Relaxed crystal structures

Y2Cu3Ga (Fmmm), relaxed in r2SCAN:
{"group": "Fmmm", "cell": {"a": 7.339, "b": 8.421, "c": 14.689}, "sites": [["Y", "8f", 0.25, 0.25, 0.25], ["Y", "8g", 0.2405, 0, 0], ["Cu", "8i", 0, 0, 0.1669], ["Cu", "16m", 0, 0.2489, 0.4171], ["Ga", "8i", 0, 0, 0.3345]]}

YGa2 (I41/amd), relaxed in r2SCAN:
{"group": "I4_1/amd", "origin": 1, "cell": {"a": 4.147, "c": 14.554}, "sites": [["Y", "4a", 0, 0, 0], ["Ga", "8e", 0, 0, 0.4173]]}

YCuGa3 (I4mm), relaxed in r2SCAN:
{"group": "I4mm", "cell": {"a": 4.074, "c": 10.588}, "sites": [["Y", "2a", 0, 0, 0], ["Cu", "2a", 0, 0, 0.626], ["Ga", "2a", 0, 0, 0.4058], ["Ga", "4b", 0, 0.5, 0.2499]]}

YGa3 (Pm-3m), relaxed in LDA:
{"group": "Pm-3m", "cell": {"a": 4.161}, "sites": [["Y", "1a", 0, 0, 0], ["Ga", "3c", 0, 0.5, 0.5]]}

YCu4Ga (Cmmm), relaxed in r2SCAN:
{"group": "Cmmm", "cell": {"a": 5.042, "b": 8.683, "c": 4.107}, "sites": [["Y", "2a", 0, 0, 0], ["Cu", "4i", 0, 0.331, 0], ["Cu", "4f", 0.25, 0.25, 0.5], ["Ga", "2c", 0.5, 0, 0.5]]}

Y3Ga8 (Immm), relaxed in r2SCAN:
{"group": "Immm", "cell": {"a": 4.207, "b": 4.168, "c": 24.957}, "sites": [["Y", "2a", 0, 0, 0], ["Y", "4j", 0.5, 0, 0.1439], ["Ga", "4i", 0, 0, 0.4519], ["Ga", "4j", 0.5, 0, 0.4054], ["Ga", "4j", 0.5, 0, 0.3094], ["Ga", "4i", 0, 0, 0.2505]]}

YGa2 (P42/mmc), relaxed in r2SCAN:
{"group": "P4_2/mmc", "cell": {"a": 4.152, "c": 14.514}, "sites": [["Y", "2c", 0, 0.5, 0], ["Y", "2e", 0, 0, 0.25], ["Ga", "4i", 0, 0.5, 0.4174], ["Ga", "4h", 0.5, 0.5, 0.1667]]}
